Relaxed structures from a DFT study of interstitial K at the coherent twin boundary on (111) in Si (Fd-3m)

They can include metastable forms, forms that only their symmetry keeps from distorting, and reference structures, such as a clean host or a free molecule. Many lattices were held, and may come from another functional. Learned potentials proposed many of the starting structures, and made any amorphous part.

A periodic cell with the fault and a point defect at one site (1 K and 288 Si atoms, charge +1), relaxed in r2SCAN:
289
Lattice="11.54 -6.6626 0 0 13.3252 0 0 0 37.7229" pbc="T T T"
Si 5.774 -3.332 0.007
Si 9.624 -3.334 0.014
Si 0.002 0.001 0.004
Si 3.848 0.001 0.004
Si 7.697 -0.001 0.007
Si 1.925 3.331 0.004
Si 5.767 3.329 0.014
Si 9.617 3.33 0.007
Si 0.002 6.665 0.007
Si 3.849 6.665 0.007
Si 7.694 6.662 0.007
Si 1.925 10 0.014
Si 5.773 -3.332 2.36
Si 9.621 -3.333 2.366
Si 0.003 0 2.359
Si 3.848 0 2.359
Si 7.696 0 2.361
Si 1.926 3.331 2.359
Si 5.77 3.33 2.366
Si 9.619 3.331 2.361
Si 0.002 6.663 2.361
Si 3.849 6.663 2.361
Si 7.695 6.663 2.361
Si 1.926 9.997 2.365
Si 7.696 -4.442 3.143
Si 1.926 -1.108 3.144
Si 5.772 -1.11 3.141
Si 9.62 -1.11 3.143
Si 0.004 2.22 3.144
Si 3.847 2.22 3.144
Si 7.696 2.221 3.143
Si 1.926 5.552 3.141
Si 5.772 5.552 3.143
Si 9.619 5.552 3.141
Si 0.002 8.884 3.143
Si 3.849 8.884 3.143
Si 7.695 -4.442 5.496
Si 1.925 -1.109 5.497
Si 5.772 -1.11 5.495
Si 9.619 -1.11 5.496
Si 0.003 2.22 5.497
Si 3.848 2.22 5.497
Si 7.695 2.221 5.496
Si 1.925 5.552 5.494
Si 5.772 5.552 5.496
Si 9.619 5.552 5.495
Si 0.002 8.883 5.496
Si 3.849 8.883 5.496
Si 9.619 -5.552 6.276
Si 3.849 -2.221 6.276
Si 7.695 -2.221 6.276
Si 1.926 1.11 6.279
Si 5.772 1.11 6.276
Si 9.619 1.111 6.277
Si 0.002 4.442 6.276
Si 3.849 4.442 6.276
Si 7.696 4.442 6.276
Si 1.926 7.773 6.276
Si 5.772 7.773 6.277
Si 0.002 11.104 6.276
Si 9.618 -5.552 8.628
Si 3.848 -2.221 8.628
Si 7.695 -2.221 8.628
Si 1.925 1.11 8.63
Si 5.771 1.11 8.628
Si 9.618 1.11 8.628
Si 0.001 4.442 8.628
Si 3.848 4.442 8.628
Si 7.695 4.442 8.628
Si 1.925 7.773 8.627
Si 5.771 7.773 8.628
Si 0.001 11.104 8.628
Si 5.772 -3.331 9.413
Si 9.618 -3.331 9.412
Si 0.001 0 9.413
Si 3.849 0 9.412
Si 7.695 0 9.412
Si 1.925 3.332 9.412
Si 5.772 3.331 9.412
Si 9.618 3.331 9.412
Si 0.002 6.663 9.413
Si 3.848 6.663 9.412
Si 7.695 6.663 9.412
Si 1.925 9.994 9.412
Si 5.771 -3.331 11.785
Si 9.617 -3.331 11.785
Si 0 0 11.784
Si 3.848 0 11.784
Si 7.694 0 11.784
Si 1.924 3.332 11.784
Si 5.771 3.331 11.785
Si 9.617 3.331 11.784
Si 0.001 6.663 11.785
Si 3.847 6.663 11.784
Si 7.694 6.663 11.784
Si 1.924 9.994 11.785
Si 9.617 -5.552 12.569
Si 3.847 -2.221 12.569
Si 7.694 -2.221 12.569
Si 1.924 1.11 12.567
Si 5.77 1.11 12.569
Si 9.617 1.11 12.568
Si 0 4.442 12.569
Si 3.847 4.442 12.569
Si 7.694 4.442 12.569
Si 1.924 7.773 12.569
Si 5.77 7.773 12.568
Si 0 11.104 12.569
Si 9.616 -5.552 14.92
Si 3.846 -2.221 14.92
Si 7.693 -2.22 14.921
Si 1.923 1.111 14.917
Si 5.77 1.111 14.92
Si 9.616 1.111 14.92
Si 0 4.442 14.92
Si 3.846 4.442 14.92
Si 7.693 4.442 14.921
Si 1.923 7.773 14.921
Si 5.77 7.773 14.92
Si 0 11.105 14.92
Si 7.693 -4.442 15.701
Si 1.923 -1.109 15.699
Si 5.769 -1.11 15.702
Si 9.616 -1.11 15.701
Si 0 2.22 15.699
Si 3.845 2.22 15.699
Si 7.693 2.221 15.7
Si 1.923 5.552 15.702
Si 5.769 5.552 15.701
Si 9.617 5.552 15.702
Si -0.001 8.883 15.701
Si 3.846 8.884 15.701
Si 7.692 -4.442 18.054
Si 1.922 -1.108 18.052
Si 5.769 -1.11 18.056
Si 9.616 -1.11 18.054
Si 0.001 2.22 18.052
Si 3.844 2.22 18.052
Si 7.692 2.221 18.054
Si 11.538 2.221 18.054
Si 1.922 5.552 18.056
Si 5.768 5.553 18.054
Si 9.616 5.552 18.056
Si 3.846 8.884 18.054
Si 5.769 -3.332 18.836
Si 9.618 -3.333 18.831
Si -0.001 0 18.837
Si 3.845 0 18.837
Si 7.692 0 18.836
Si 11.538 0 18.836
Si 1.922 3.33 18.838
Si 5.766 3.33 18.831
Si 9.615 3.331 18.836
Si 3.845 6.663 18.836
Si 7.692 6.663 18.836
Si 1.922 9.997 18.831
Si 5.77 -3.333 21.19
Si 9.62 -3.334 21.182
Si -0.001 0 21.192
Si 3.845 0 21.192
Si 7.694 -0.001 21.189
Si 11.538 0.002 21.19
Si 1.922 3.331 21.192
Si 5.763 3.328 21.182
Si 9.613 3.33 21.19
Si 3.845 6.665 21.19
Si 7.69 6.662 21.19
Si 1.922 10 21.182
Si 3.846 -2.222 21.97
Si 7.699 -2.226 21.962
Si 11.538 -2.22 21.971
Si 1.922 1.11 21.978
Si 5.769 1.109 21.97
Si 9.615 1.11 21.974
Si 3.845 4.443 21.971
Si 7.684 4.437 21.962
Si 11.537 4.441 21.971
Si 1.921 7.782 21.962
Si 5.768 7.773 21.974
Si 9.614 7.772 21.97
Si 7.708 -2.231 24.312
Si 11.537 -2.216 24.325
Si 1.922 1.11 24.335
Si 5.774 1.109 24.325
Si 9.616 1.11 24.329
Si 3.847 4.446 24.325
Si 7.676 4.432 24.312
Si 11.535 4.438 24.325
Si 1.922 7.792 24.312
Si 5.769 7.773 24.329
Si 9.61 7.772 24.325
Si 3.849 11.1 24.325
Si 11.534 -4.439 25.106
Si 5.787 -1.122 25.078
Si 9.617 -1.109 25.115
Si 3.85 2.223 25.106
Si 7.693 2.218 25.115
Si 11.536 2.221 25.115
Si 9.597 5.541 25.078
Si 1.922 5.573 25.078
Si 5.767 5.554 25.115
Si 3.848 8.884 25.115
Si 7.691 8.88 25.115
Si 1.922 12.209 25.106
Si 5.87 -1.169 27.42
Si 9.516 5.494 27.42
Si 1.923 5.668 27.42
Si 11.507 -4.423 27.455
Si 9.629 -1.108 27.469
Si 3.879 2.24 27.455
Si 7.689 2.209 27.47
Si 11.531 2.231 27.47
Si 5.757 5.555 27.47
Si 3.855 8.893 27.47
Si 7.697 8.871 27.47
Si 1.923 12.177 27.455
Si 3.991 -0.084 28.211
Si 1.923 3.499 28.212
Si 11.395 6.579 28.212
Si 9.6 -3.322 28.272
Si 7.719 -0.002 28.271
Si 11.528 0.024 28.272
Si 5.785 3.34 28.272
Si 9.601 3.31 28.272
Si 3.857 6.686 28.272
Si 7.667 6.66 28.272
Si 1.923 9.976 28.272
Si 5.784 9.972 28.272
K 1.923 1.11 29.459
Si 9.601 -3.322 30.647
Si 7.72 -0.002 30.647
Si 11.529 0.024 30.647
Si 5.786 3.34 30.647
Si 9.602 3.31 30.647
Si 3.858 6.686 30.647
Si 7.667 6.66 30.647
Si 1.924 9.976 30.647
Si 5.785 9.972 30.647
Si 3.992 -0.084 30.707
Si 1.923 3.499 30.708
Si 11.395 6.578 30.708
Si 9.63 -1.108 31.45
Si 7.689 2.209 31.45
Si 11.532 2.231 31.45
Si 5.758 5.555 31.45
Si 3.856 8.893 31.45
Si 7.698 8.871 31.45
Si 11.509 -4.423 31.464
Si 5.871 -1.169 31.499
Si 3.879 2.239 31.464
Si 9.516 5.494 31.5
Si 1.924 5.669 31.499
Si 1.924 12.178 31.464
Si 11.536 -4.439 33.813
Si 5.79 -1.121 33.841
Si 9.62 -1.108 33.804
Si 3.852 2.223 33.813
Si 7.695 2.218 33.804
Si 11.538 2.222 33.805
Si 9.599 5.541 33.842
Si 1.924 5.574 33.841
Si 5.769 5.554 33.805
Si 3.851 8.884 33.804
Si 7.694 8.881 33.804
Si 1.924 12.21 33.813
Si 3.851 -2.224 34.594
Si 7.711 -2.23 34.608
Si 1.924 1.111 34.584
Si 5.776 1.11 34.594
Si 9.618 1.111 34.591
Si 0 4.447 34.595
Si 3.849 4.447 34.595
Si 7.678 4.432 34.608
Si 11.538 4.438 34.595
Si 1.925 7.792 34.608
Si 5.771 7.773 34.591
Si 9.613 7.772 34.595
Si 9.618 -5.553 36.949
Si 3.85 -2.221 36.949
Si 1.925 1.111 36.941
Si 5.773 1.11 36.949
Si 9.619 1.111 36.945
Si 0.002 4.443 36.949
Si 3.848 4.443 36.949
Si 5.772 7.773 36.945
Si 0.001 11.104 36.949
Si 7.703 -2.225 36.957
Si 7.688 4.437 36.958
Si 1.925 7.782 36.957

A periodic cell with the fault and a point defect at one site (1 K and 288 Si atoms, charge +1), relaxed in r2SCAN:
289
Lattice="11.54 -6.6626 0 0 13.3252 0 0 0 37.7229" pbc="T T T"
Si 9.61 -3.329 2.309
Si 3.846 -0.035 2.285
Si 7.697 -0.004 2.315
Si 11.533 0.002 2.308
Si 1.895 3.346 2.285
Si 5.798 3.346 2.285
Si 9.624 3.333 2.309
Si 3.847 6.665 2.315
Si 7.7 6.665 2.309
Si 11.536 6.658 2.315
Si 1.923 9.984 2.309
Si 5.77 9.984 2.309
Si 3.847 2.219 2.942
Si 11.528 -4.443 3.09
Si 5.776 -1.123 3.089
Si 9.619 -1.113 3.106
Si 7.706 2.22 3.09
Si 9.615 5.549 3.106
Si 1.917 5.561 3.089
Si 5.777 5.561 3.089
Si 0 8.882 3.103
Si 3.847 8.884 3.106
Si 7.694 8.882 3.103
Si 1.918 12.202 3.09
Si 3.847 2.22 5.243
Si 11.499 -4.438 5.443
Si 5.786 -1.15 5.443
Si 7.735 2.225 5.443
Si 1.898 5.585 5.443
Si 5.795 5.585 5.443
Si 1.907 12.175 5.443
Si 7.694 -4.442 5.461
Si 9.624 -1.115 5.463
Si 9.609 5.547 5.464
Si 0 8.883 5.461
Si 3.847 8.891 5.463
Si 1.841 1.062 6.191
Si 5.853 1.062 6.191
Si 3.847 4.538 6.191
Si 3.847 -2.217 6.26
Si 7.711 -2.232 6.256
Si 9.635 1.101 6.256
Si 0.004 4.439 6.26
Si 7.69 4.439 6.26
Si 11.523 4.431 6.256
Si 1.923 7.793 6.256
Si 5.771 7.793 6.256
Si 9.599 7.763 6.256
K 3.847 2.223 7.834
Si 7.71 -2.253 8.613
Si 11.505 -2.201 8.62
Si 9.652 1.113 8.612
Si 11.523 4.41 8.613
Si 7.728 4.462 8.62
Si 1.903 7.803 8.612
Si 5.79 7.803 8.612
Si 9.581 7.775 8.613
Si 3.847 11.063 8.62
Si 1.734 1 8.69
Si 5.959 1 8.691
Si 3.847 4.663 8.691
Si 5.786 -3.323 9.425
Si 9.616 -3.348 9.425
Si 9.617 3.315 9.425
Si 0.014 6.672 9.424
Si 7.679 6.672 9.425
Si 1.908 10.002 9.425
Si 3.847 -0.09 9.478
Si 7.831 -0.08 9.472
Si 1.846 3.376 9.479
Si 5.848 3.376 9.479
Si 11.403 6.583 9.472
Si 3.847 6.822 9.473
Si 5.773 -3.33 11.801
Si 9.617 -3.336 11.801
Si 3.847 -0.021 11.835
Si 7.716 -0.014 11.834
Si 1.906 3.34 11.835
Si 5.787 3.34 11.835
Si 9.616 3.327 11.801
Si 11.518 6.649 11.834
Si 0.004 6.663 11.801
Si 3.847 6.688 11.834
Si 7.69 6.663 11.801
Si 1.92 9.995 11.801
Si 7.697 -2.234 12.604
Si 11.526 -2.214 12.607
Si 1.915 1.105 12.587
Si 5.777 1.104 12.587
Si 9.629 1.112 12.604
Si 3.846 4.45 12.587
Si 7.707 4.448 12.607
Si 11.536 4.429 12.604
Si 1.915 7.781 12.604
Si 5.779 7.781 12.604
Si 9.604 7.775 12.604
Si 3.846 11.087 12.607
Si 1.92 1.106 14.941
Si 5.774 1.106 14.941
Si 3.847 4.443 14.941
Si 7.695 -2.228 14.954
Si 11.533 -2.22 14.955
Si 9.621 1.11 14.954
Si 7.701 4.443 14.955
Si 1.92 7.774 14.954
Si 5.774 7.774 14.954
Si 9.612 7.772 14.954
Si -0.001 11.097 14.954
Si 3.847 11.094 14.955
Si 11.539 -4.444 15.727
Si 5.77 -1.115 15.727
Si 9.613 -1.111 15.735
Si 3.847 2.218 15.717
Si 7.695 2.219 15.727
Si 1.922 5.55 15.727
Si 5.772 5.55 15.727
Si 9.621 5.552 15.736
Si 0 8.881 15.741
Si 3.847 8.876 15.735
Si 7.693 8.881 15.741
Si 1.923 12.21 15.727
Si 5.77 -1.114 18.08
Si 9.615 -1.114 18.086
Si 0.001 2.216 18.08
Si 3.847 2.217 18.073
Si 7.693 2.216 18.08
Si 1.924 5.548 18.08
Si 5.77 5.548 18.08
Si 9.619 5.549 18.086
Si 0 8.879 18.09
Si 3.847 8.877 18.086
Si 7.694 8.879 18.09
Si 1.923 12.211 18.08
Si 9.618 -3.336 18.864
Si 3.847 -0.003 18.858
Si 7.692 -0.004 18.864
Si 1.925 3.326 18.858
Si 5.769 3.326 18.859
Si 9.616 3.327 18.864
Si 0.001 6.657 18.864
Si 3.847 6.656 18.864
Si 7.693 6.657 18.864
Si 1.924 9.99 18.864
Si 5.769 9.99 18.864
Si 0.002 13.321 18.864
Si 9.618 -3.337 21.216
Si 3.847 -0.004 21.212
Si 7.693 -0.005 21.216
Si 1.924 3.326 21.212
Si 5.769 3.325 21.212
Si 9.616 3.326 21.216
Si 0.001 6.656 21.216
Si 3.847 6.656 21.216
Si 7.693 6.656 21.216
Si 1.924 9.989 21.216
Si 5.77 9.989 21.216
Si 0.001 13.32 21.216
Si 7.694 -2.226 21.995
Si 1.924 1.105 21.994
Si 5.769 1.105 21.995
Si 9.617 1.104 21.995
Si 0.001 4.435 21.995
Si 3.847 4.435 21.995
Si 7.692 4.435 21.995
Si 1.924 7.768 21.995
Si 5.77 7.767 21.995
Si 9.617 7.767 21.995
Si 0 11.099 21.995
Si 3.847 11.1 21.995
Si 7.693 -2.227 24.347
Si 1.924 1.104 24.347
Si 5.77 1.104 24.347
Si 9.617 1.104 24.347
Si 0.001 4.435 24.347
Si 3.847 4.435 24.347
Si 7.693 4.435 24.347
Si 1.923 7.767 24.347
Si 5.77 7.767 24.347
Si 9.617 7.766 24.347
Si 0 11.098 24.347
Si 3.847 11.099 24.347
Si 5.77 -1.117 25.126
Si 9.617 -1.117 25.126
Si 0 2.214 25.126
Si 3.846 2.214 25.127
Si 7.693 2.214 25.126
Si 1.923 5.545 25.126
Si 5.77 5.545 25.126
Si 9.616 5.545 25.126
Si 0 8.877 25.126
Si 3.846 8.877 25.126
Si 7.693 8.877 25.126
Si 1.923 12.208 25.126
Si 5.77 -1.117 27.476
Si 9.617 -1.117 27.476
Si 0 2.215 27.476
Si 3.847 2.215 27.477
Si 7.693 2.215 27.476
Si 1.923 5.546 27.476
Si 5.77 5.546 27.476
Si 9.616 5.546 27.476
Si 0 8.877 27.476
Si 3.847 8.877 27.476
Si 7.693 8.877 27.476
Si 1.924 12.209 27.476
Si 9.616 -3.338 28.26
Si 3.847 -0.006 28.26
Si 7.693 -0.006 28.259
Si 1.923 3.325 28.26
Si 5.77 3.325 28.26
Si 9.616 3.325 28.26
Si 0 6.656 28.26
Si 3.846 6.656 28.259
Si 7.693 6.656 28.26
Si 1.923 9.988 28.26
Si 5.77 9.988 28.26
Si 0 13.319 28.259
Si 9.616 -3.337 30.631
Si 3.846 -0.005 30.631
Si 7.692 -0.005 30.629
Si 1.923 3.326 30.631
Si 5.77 3.326 30.631
Si 9.617 3.326 30.631
Si -0.001 6.657 30.631
Si 3.846 6.656 30.629
Si 7.693 6.657 30.631
Si 1.923 9.988 30.631
Si 5.77 9.988 30.631
Si 0.001 13.32 30.629
Si 5.77 -1.116 31.414
Si 9.615 -1.115 31.412
Si 0 2.215 31.414
Si 3.847 2.216 31.416
Si 7.693 2.216 31.414
Si 1.923 5.547 31.414
Si 5.77 5.547 31.414
Si 9.618 5.548 31.412
Si 0 8.878 31.415
Si 3.847 8.876 31.412
Si 7.693 8.878 31.415
Si 1.923 12.209 31.414
Si 5.769 -1.116 33.764
Si 9.613 -1.113 33.761
Si -0.001 2.217 33.764
Si 3.846 2.216 33.767
Si 7.693 2.217 33.764
Si 1.922 5.547 33.764
Si 5.77 5.547 33.764
Si 9.62 5.549 33.761
Si 0 8.879 33.766
Si 3.846 8.875 33.761
Si 7.693 8.879 33.766
Si 1.923 12.21 33.764
Si 7.692 -2.225 34.545
Si 11.535 -2.223 34.537
Si 1.922 1.105 34.545
Si 5.771 1.105 34.545
Si 9.615 1.107 34.545
Si 3.846 4.439 34.545
Si 7.698 4.44 34.538
Si 1.923 7.767 34.545
Si 5.77 7.767 34.545
Si 9.617 7.769 34.545
Si 0.001 11.1 34.545
Si 3.846 11.095 34.538
Si 9.618 -5.553 36.897
Si 7.691 -2.224 36.897
Si 11.529 -2.218 36.887
Si 1.92 1.106 36.898
Si 5.772 1.106 36.898
Si 9.615 1.109 36.897
Si 3.846 4.442 36.898
Si 7.703 4.444 36.887
Si 1.922 7.767 36.897
Si 5.771 7.767 36.897
Si 0.002 11.102 36.897
Si 3.846 11.089 36.887
Si 9.613 -3.332 37.678
Si 3.847 -0.017 37.66
Si 7.695 -0.004 37.683
Si 11.536 -0.001 37.678
Si 1.911 3.335 37.66
Si 5.782 3.335 37.66
Si 9.62 3.33 37.678
Si 3.847 6.662 37.683
Si 7.697 6.662 37.678
Si 11.538 6.659 37.683
Si 1.923 9.987 37.678
Si 5.77 9.987 37.678

A periodic cell with the fault and a point defect at one site (1 K and 288 Si atoms, charge +1), relaxed in r2SCAN:
289
Lattice="11.54 -6.6626 0 0 13.3252 0 0 0 37.7229" pbc="T T T"
Si 0 0 2.104
Si 5.777 -3.335 2.328
Si 9.592 -3.298 2.308
Si 3.888 0.005 2.307
Si 7.693 0 2.328
Si 5.762 3.327 2.328
Si 9.6 3.293 2.307
Si 1.948 3.365 2.307
Si 0 6.671 2.328
Si 3.846 6.663 2.328
Si 7.651 6.668 2.307
Si 1.939 9.956 2.308
Si 7.697 -4.444 3.124
Si 2.005 -1.158 3.056
Si 5.787 -1.12 3.121
Si 9.616 -1.091 3.122
Si 3.842 2.219 3.124
Si 7.676 2.211 3.121
Si 0 2.316 3.056
Si 5.753 5.543 3.121
Si 9.533 5.504 3.055
Si 1.924 5.572 3.121
Si 0 8.888 3.124
Si 3.863 8.873 3.121
K 11.538 -6.663 4.692
Si 7.659 -4.422 5.486
Si 5.804 -1.109 5.48
Si 9.597 -1.082 5.48
Si 3.881 2.241 5.486
Si 7.677 2.19 5.48
Si 1.942 5.581 5.48
Si 5.735 5.554 5.48
Si 0 8.843 5.486
Si 3.862 8.852 5.48
Si 2.109 -1.218 5.561
Si 0 2.435 5.562
Si 9.43 5.444 5.562
Si 9.539 -5.508 6.344
Si 3.981 -2.299 6.338
Si 7.706 -2.213 6.287
Si 5.771 1.095 6.287
Si 9.603 1.117 6.287
Si 2.001 1.155 6.343
Si 7.558 4.364 6.338
Si 3.833 4.45 6.287
Si 0 4.597 6.338
Si 1.937 7.78 6.287
Si 5.769 7.757 6.287
Si 0 11.015 6.344
Si 7.693 -2.218 8.643
Si 5.772 1.108 8.643
Si 9.613 1.108 8.643
Si 3.846 4.445 8.643
Si 1.926 7.771 8.643
Si 5.766 7.771 8.643
Si 9.6 -5.544 8.679
Si 3.866 -2.233 8.679
Si 1.938 1.119 8.678
Si 7.672 4.429 8.679
Si -0.001 4.465 8.679
Si -0.001 11.086 8.678
Si 9.613 -3.318 9.446
Si 0 0 9.425
Si 3.86 -0.005 9.445
Si 7.693 0 9.435
Si 1.926 3.345 9.445
Si 9.606 3.321 9.445
Si 3.846 6.662 9.435
Si 7.679 6.658 9.445
Si 1.934 9.984 9.445
Si 5.786 -3.342 9.453
Si 5.753 3.321 9.453
Si -0.001 6.682 9.453
Si 5.778 -3.336 11.821
Si 9.617 -3.326 11.816
Si 0 0 11.802
Si 3.85 -0.004 11.816
Si 7.693 0 11.808
Si 1.922 3.336 11.816
Si 5.761 3.326 11.821
Si 9.611 3.329 11.816
Si -0.001 6.672 11.821
Si 3.846 6.662 11.808
Si 7.688 6.659 11.816
Si 1.928 9.991 11.816
Si 9.616 -5.553 12.59
Si 3.851 -2.224 12.599
Si 7.695 -2.218 12.601
Si 1.923 1.11 12.59
Si 5.771 1.106 12.601
Si 9.612 1.11 12.601
Si -0.001 4.447 12.599
Si 3.844 4.444 12.601
Si 7.687 4.438 12.599
Si 1.926 7.773 12.601
Si 5.768 7.769 12.601
Si -0.001 11.104 12.59
Si 9.617 -5.553 14.943
Si 3.848 -2.222 14.949
Si 1.923 1.11 14.943
Si 0 4.443 14.949
Si 7.692 4.441 14.949
Si 0 11.105 14.943
Si 7.694 -2.22 14.951
Si 5.77 1.109 14.951
Si 9.615 1.11 14.951
Si 3.845 4.443 14.951
Si 1.925 7.773 14.951
Si 5.769 7.771 14.951
Si 7.694 -4.442 15.726
Si 1.923 -1.111 15.724
Si 5.77 -1.111 15.73
Si 9.617 -1.11 15.73
Si 0 2.22 15.724
Si 3.845 2.22 15.726
Si 7.692 2.221 15.73
Si 1.922 5.553 15.73
Si 5.769 5.551 15.73
Si 9.616 5.552 15.724
Si 0 8.884 15.726
Si 3.847 8.883 15.73
Si 7.694 -4.442 18.078
Si 1.923 -1.11 18.077
Si 5.77 -1.111 18.082
Si 9.617 -1.11 18.082
Si 0 2.221 18.077
Si 3.846 2.221 18.078
Si 7.693 2.221 18.082
Si 1.923 5.553 18.082
Si 5.77 5.552 18.082
Si 9.617 5.553 18.077
Si 0 8.884 18.078
Si 3.847 8.884 18.082
Si 5.771 -3.332 18.861
Si 9.617 -3.332 18.859
Si 0 0 18.859
Si 3.846 0 18.859
Si 7.693 0 18.861
Si 1.923 3.331 18.859
Si 5.769 3.331 18.861
Si 9.617 3.332 18.859
Si 0 6.664 18.861
Si 3.846 6.663 18.861
Si 7.694 6.663 18.859
Si 1.923 9.995 18.859
Si 5.771 -3.331 21.213
Si 9.617 -3.331 21.212
Si 0 0.001 21.211
Si 3.846 0.001 21.212
Si 7.694 0.001 21.213
Si 1.923 3.332 21.212
Si 5.77 3.332 21.213
Si 9.617 3.332 21.212
Si 0 6.664 21.213
Si 3.847 6.663 21.213
Si 7.694 6.663 21.212
Si 1.923 9.995 21.212
Si 9.617 -5.552 21.992
Si 3.847 -2.22 21.992
Si 7.694 -2.22 21.992
Si 1.923 1.111 21.992
Si 5.77 1.111 21.992
Si 9.617 1.111 21.992
Si 0 4.442 21.992
Si 3.846 4.442 21.992
Si 7.693 4.442 21.992
Si 1.923 7.774 21.992
Si 5.77 7.773 21.992
Si 0 11.105 21.992
Si 9.617 -5.551 24.344
Si 3.847 -2.22 24.344
Si 7.694 -2.22 24.344
Si 1.924 1.111 24.344
Si 5.77 1.112 24.344
Si 9.617 1.112 24.344
Si 0.001 4.443 24.344
Si 3.847 4.443 24.344
Si 7.694 4.443 24.344
Si 1.924 7.774 24.344
Si 5.771 7.774 24.344
Si 0.001 11.105 24.344
Si 7.694 -4.441 25.124
Si 1.924 -1.109 25.124
Si 5.771 -1.109 25.123
Si 9.617 -1.109 25.123
Si 0 2.222 25.124
Si 3.847 2.222 25.124
Si 7.694 2.222 25.123
Si 1.924 5.553 25.123
Si 5.77 5.553 25.123
Si 9.617 5.553 25.124
Si 0 8.885 25.124
Si 3.847 8.884 25.123
Si 7.694 -4.44 27.474
Si 1.924 -1.109 27.474
Si 5.771 -1.108 27.473
Si 9.617 -1.11 27.473
Si 0.001 2.222 27.474
Si 3.848 2.222 27.474
Si 7.695 2.222 27.473
Si 1.925 5.553 27.473
Si 5.771 5.554 27.473
Si 9.618 5.554 27.474
Si 0.001 8.884 27.474
Si 3.847 8.884 27.473
Si 5.769 -3.329 28.255
Si 9.617 -3.33 28.257
Si 0.001 0.001 28.26
Si 3.847 0.001 28.257
Si 7.694 0.001 28.258
Si 1.924 3.332 28.257
Si 5.772 3.333 28.255
Si 9.617 3.332 28.257
Si 0.001 6.662 28.255
Si 3.847 6.664 28.258
Si 7.694 6.664 28.257
Si 1.924 9.995 28.257
Si 5.767 -3.328 30.625
Si 9.616 -3.33 30.628
Si 0.001 0.001 30.632
Si 3.848 0.002 30.628
Si 7.694 0.001 30.63
Si 1.925 3.332 30.628
Si 5.774 3.334 30.625
Si 9.618 3.332 30.628
Si 0.001 6.659 30.625
Si 3.847 6.664 30.63
Si 7.694 6.664 30.628
Si 1.923 9.994 30.628
Si 7.689 -4.438 31.406
Si 1.925 -1.11 31.413
Si 5.77 -1.108 31.413
Si 9.617 -1.111 31.412
Si 0.001 2.223 31.413
Si 3.852 2.225 31.406
Si 7.695 2.222 31.412
Si 1.924 5.552 31.413
Si 5.772 5.554 31.413
Si 9.616 5.553 31.413
Si 0.001 8.879 31.406
Si 3.846 8.885 31.412
Si 7.683 -4.435 33.753
Si 1.926 -1.111 33.764
Si 5.769 -1.107 33.763
Si 9.616 -1.112 33.763
Si 0 2.225 33.764
Si 3.858 2.228 33.753
Si 7.696 2.222 33.763
Si 1.925 5.55 33.763
Si 5.772 5.555 33.763
Si 9.614 5.551 33.763
Si 0 8.872 33.753
Si 3.844 8.885 33.763
Si 9.605 -5.544 34.525
Si 3.849 -2.221 34.548
Si 7.69 -2.218 34.544
Si 1.936 1.118 34.525
Si 5.774 1.113 34.544
Si 9.617 1.107 34.543
Si 0.001 4.445 34.548
Si 3.851 4.445 34.544
Si 7.692 4.442 34.548
Si 1.924 7.769 34.544
Si 5.767 7.776 34.543
Si 0.001 11.091 34.525
Si 9.588 -5.535 36.872
Si 3.851 -2.223 36.903
Si 7.686 -2.216 36.897
Si 1.952 1.127 36.872
Si 5.777 1.115 36.897
Si 9.617 1.102 36.897
Si 0 4.447 36.903
Si 3.854 4.446 36.897
Si 7.689 4.44 36.903
Si 1.923 7.765 36.897
Si 5.763 7.778 36.897
Si 0 11.072 36.872
Si 0 0 37.527
Si 5.772 -3.332 37.694
Si 9.61 -3.321 37.677
Si 3.859 0.001 37.677
Si 7.694 0 37.692
Si 1.93 3.342 37.677
Si 5.768 3.331 37.694
Si 9.611 3.321 37.677
Si 0 6.665 37.694
Si 3.847 6.663 37.692
Si 7.681 6.664 37.677
Si 1.929 9.984 37.677
